Relaxed surfaces of Zr11N12 (P-3m1)

Miller indices refer to the conventional cell with roughly a = 3.3 Å, c = 29.8 Å. A slab's termination, or an adsorbate's site, needn't be the most stable one. Unless it was free, the lattice is the bulk crystal's, which may come from another functional.

A (0001) slab (12 N and 11 Zr atoms), relaxed in r2SCAN:
23
Lattice="3.2998 0 0 -1.6499 2.8577 0 0 0 42.9278" pbc="T T F"
N 0 1.905 7.434
Zr 1.65 0.953 8.147
N 0 0 9.826
Zr 0 1.905 11.007
N 1.65 0.953 12.301
Zr 0 0 13.651
N 0 1.905 14.954
Zr 1.65 0.953 16.241
N 0 0 17.546
Zr 0 1.905 18.86
N 1.65 0.953 20.159
Zr 0 0 21.464
N 0 1.905 22.769
Zr 1.65 0.953 24.068
N 0 0 25.381
Zr 0 1.905 26.686
N 1.65 0.953 27.974
Zr 0 0 29.277
N 0 1.905 30.627
Zr 1.65 0.953 31.921
N 0 0 33.101
Zr 0 1.905 34.781
N 1.65 0.953 35.494

A (01-13) slab (48 N and 44 Zr atoms), relaxed in r2SCAN:
92
Lattice="3.2998 0 0 -1.6499 30.9312 0 0 0 27.6207" pbc="T T F"
Zr 1.65 8.578 7.841
N 1.65 1.873 7.909
N 0 10.024 8.094
Zr 0 3.071 8.248
N 1.65 16.729 8.453
N 1.65 4.716 8.737
Zr 1.65 11.467 8.763
N 0 12.991 9.031
Zr 0 6.118 9.223
Zr 1.65 14.757 9.232
Zr 0 17.544 9.403
Zr 1.65 0.909 9.743
N 1.65 7.72 9.796
N 0 25.151 10.006
N 0 15.511 10.166
N 1.65 19.671 10.17
N 0 2.374 10.31
Zr 0 9.278 10.351
Zr 1.65 26.347 10.394
Zr 0 20.831 10.799
Zr 1.65 3.95 10.921
N 1.65 10.855 10.855
N 0 27.961 10.873
Zr 0 12.361 11.328
Zr 1.65 29.427 11.35
N 0 5.472 11.39
N 1.65 22.496 11.416
N 0 17.67 11.496
Zr 0 24.017 11.72
N 1.65 0.061 11.92
Zr 1.65 6.98 11.903
N 1.65 13.739 11.927
Zr 0 15.565 12.243
Zr 1.65 18.482 12.4
N 1.65 25.57 12.422
Zr 0 1.565 12.452
N 0 8.512 12.498
N 0 20.348 12.832
N 1.65 3.113 13.035
Zr 1.65 10.083 13.013
Zr 0 27.184 13.028
N 1.65 16.348 13.141
Zr 1.65 21.763 13.537
N 1.65 28.706 13.504
Zr 0 4.687 13.588
N 0 11.626 13.591
N 0 23.265 14.03
Zr 0 30.204 14.032
N 1.65 6.186 14.117
Zr 1.65 13.129 14.084
N 1.65 18.543 14.479
N 0 0.847 14.586
Zr 0 7.707 14.593
Zr 1.65 24.809 14.608
N 0 14.543 14.789
N 0 26.379 15.122
Zr 1.65 2.396 15.169
N 1.65 9.322 15.198
Zr 1.65 16.41 15.221
Zr 0 19.327 15.377
N 0 3.9 15.701
N 1.65 21.153 15.694
Zr 1.65 27.911 15.718
Zr 0 10.874 15.9
N 0 17.222 16.124
N 1.65 12.396 16.205
N 0 29.419 16.231
Zr 1.65 5.465 16.271
Zr 0 22.531 16.293
Zr 0 0.01 16.699
N 0 6.93 16.748
Zr 0 14.06 16.821
N 1.65 24.037 16.766
Zr 1.65 8.545 17.227
N 1.65 1.587 17.31
Zr 0 25.614 17.27
N 1.65 15.221 17.45
N 0 19.381 17.455
N 0 9.741 17.615
N 1.65 27.171 17.825
Zr 0 3.051 17.878
Zr 0 17.348 18.217
Zr 1.65 20.135 18.389
Zr 0 28.774 18.398
N 0 21.9 18.589
Zr 1.65 23.425 18.857
N 1.65 30.176 18.884
N 1.65 18.162 19.168
Zr 1.65 0.89 19.373
N 0 24.868 19.526
N 0 2.088 19.712
Zr 1.65 26.313 19.78

A (01-13) slab (48 N and 44 Zr atoms), relaxed in r2SCAN:
92
Lattice="3.2998 0 0 -1.6499 30.9312 0 0 0 25.4749" pbc="T T F"
N 1.65 15.157 7.386
Zr 1.65 10.018 7.741
N 0 20.548 7.823
N 1.65 3.385 7.856
N 0 11.357 7.866
Zr 0 27.28 7.85
Zr 1.65 13.23 8.119
N 1.65 28.699 8.15
Zr 0 4.561 8.232
Zr 1.65 21.698 8.239
Zr 0 15.982 8.357
N 1.65 6.197 8.739
N 0 23.357 8.756
Zr 0 30.128 8.86
N 1.65 17.909 9.044
N 0 13.866 9.104
Zr 0 7.609 9.224
Zr 1.65 24.763 9.208
N 0 0.736 9.253
Zr 0 19.198 9.416
Zr 1.65 2.231 9.595
N 1.65 9.25 9.752
N 0 26.349 9.791
N 1.65 20.987 10.245
N 0 3.833 10.269
Zr 0 10.774 10.4
N 0 16.031 10.44
Zr 1.65 27.877 10.377
Zr 1.65 5.419 10.882
Zr 0 22.562 10.903
N 0 29.44 10.894
N 1.65 12.131 10.952
Zr 0 13.949 11.215
Zr 1.65 16.884 11.298
N 0 6.917 11.377
N 1.65 24.078 11.36
Zr 0 0.026 11.459
N 0 18.806 11.718
N 1.65 1.575 11.836
Zr 1.65 8.453 11.884
Zr 0 25.577 11.901
N 1.65 14.747 12.096
Zr 1.65 20.126 12.305
Zr 0 3.054 12.443
N 0 10.052 12.487
N 1.65 27.109 12.514
N 1.65 4.614 12.961
N 0 21.671 12.988
Zr 0 28.67 13.032
Zr 1.65 11.597 13.17
N 1.65 16.976 13.379
Zr 0 6.146 13.574
Zr 1.65 23.271 13.591
N 1.65 30.148 13.639
N 0 12.917 13.757
Zr 1.65 0.766 14.015
N 1.65 7.645 14.115
N 0 24.806 14.098
Zr 1.65 14.839 14.177
Zr 0 17.774 14.26
N 1.65 19.593 14.523
N 0 2.283 14.581
Zr 0 9.161 14.572
Zr 1.65 26.304 14.593
N 0 15.692 15.035
Zr 1.65 3.846 15.098
Zr 0 20.949 15.075
N 1.65 10.736 15.23
N 0 27.89 15.206
N 0 5.374 15.684
N 1.65 22.473 15.723
Zr 1.65 29.493 15.88
Zr 0 12.525 16.058
N 1.65 0.056 16.222
Zr 1.65 6.96 16.267
Zr 0 24.114 16.251
N 1.65 13.814 16.431
N 0 17.858 16.371
Zr 0 1.595 16.615
N 0 8.367 16.719
N 1.65 25.527 16.736
Zr 0 15.741 17.118
Zr 1.65 10.025 17.235
Zr 0 27.163 17.243
N 1.65 3.025 17.325
Zr 1.65 18.493 17.355
Zr 0 4.443 17.625
N 0 20.367 17.609
N 1.65 28.339 17.619
N 0 11.175 17.652
Zr 1.65 21.705 17.733
N 1.65 16.566 18.088

A (01-12) slab (48 N and 44 Zr atoms), relaxed in r2SCAN with the first 35 atoms held:
92
Lattice="3.2998 0 0 0 30.264 0 0 0 26.3821" pbc="T T F"
Zr 1.65 23.115 11.145
Zr 0 28.42 11.095
Zr 0 17.517 11.252
N 0 4.931 11.732
N 1.65 10.266 11.676
N 0 15.152 11.707
N 0 24.582 11.833
N 1.65 29.884 11.783
N 1.65 19.362 11.867
Zr 1.65 6.391 12.421
Zr 0 11.72 12.367
Zr 0 1.079 12.473
Zr 1.65 26.032 12.524
Zr 0 20.703 12.579
N 0 7.841 13.113
N 1.65 13.061 13.079
N 1.65 2.539 13.162
N 0 17.271 13.239
N 0 27.492 13.214
N 1.65 22.156 13.27
Zr 0 14.905 13.694
Zr 1.65 9.308 13.8
Zr 0 4.003 13.851
Zr 1.65 28.959 13.901
Zr 0 23.654 13.951
Zr 1.65 18.057 14.058
N 1.65 5.471 14.538
N 0 10.806 14.482
N 1.65 15.691 14.513
N 0 0.159 14.59
N 1.65 25.122 14.639
N 0 19.902 14.673
Zr 0 6.93 15.228
Zr 1.65 12.259 15.173
Zr 1.65 1.619 15.279
N 1.65 12.589 7.732
N 0 15.855 7.67
N 1.65 1.763 7.902
N 0 7.128 7.856
Zr 0 13.768 8.072
Zr 1.65 8.261 8.333
Zr 1.65 16.904 8.347
Zr 0 2.882 8.372
Zr 1.65 27.947 8.502
Zr 0 22.626 8.585
N 0 9.83 9.005
N 1.65 24.008 9.031
N 0 29.312 9.007
N 1.65 4.455 9.07
N 0 18.759 9.117
Zr 1.65 11.339 9.389
Zr 0 5.879 9.525
Zr 1.65 0.516 9.604
Zr 1.65 19.984 9.719
Zr 0 25.415 9.746
N 0 12.688 10.192
N 1.65 7.368 10.3
N 1.65 16.619 10.309
N 0 2.04 10.356
N 1.65 26.962 10.415
N 0 21.605 10.479
Zr 1.65 14.368 10.906
Zr 1.65 3.509 11.121
Zr 0 8.86 11.063
Zr 0 26.534 15.254
Zr 1.65 21.11 15.394
N 0 13.505 15.797
N 1.65 8.399 15.9
N 0 3.061 15.964
N 1.65 28.009 16.015
N 1.65 17.928 16.074
N 0 22.657 16.079
Zr 1.65 4.595 16.629
Zr 0 9.903 16.638
Zr 1.65 15.796 16.819
Zr 0 29.525 16.769
Zr 1.65 24.202 16.859
N 1.65 11.248 17.147
Zr 0 18.589 17.072
N 0 5.996 17.333
N 0 25.603 17.311
N 1.65 0.735 17.357
N 1.65 20.33 17.486
N 0 16.65 17.714
Zr 1.65 7.371 17.815
Zr 0 13.011 17.831
Zr 0 2.091 17.887
Zr 1.65 27.174 18.006
Zr 0 21.832 18.098
N 1.65 14.081 18.235
N 1.65 23.009 18.54
N 0 28.292 18.478
